Relaxed crystal structures

LiSbO3 (Fddd), relaxed in r2SCAN:
{"group": "Fddd", "origin": 2, "cell": {"a": 6.225, "b": 8.063, "c": 18.81}, "sites": [["Li", "16g", 0.125, 0.125, 0.0487], ["Sb", "16g", 0.125, 0.125, 0.7054], ["O", "16e", 0.8337, 0.125, 0.125], ["O", "32h", 0.6307, 0.3673, 0.0248]]}
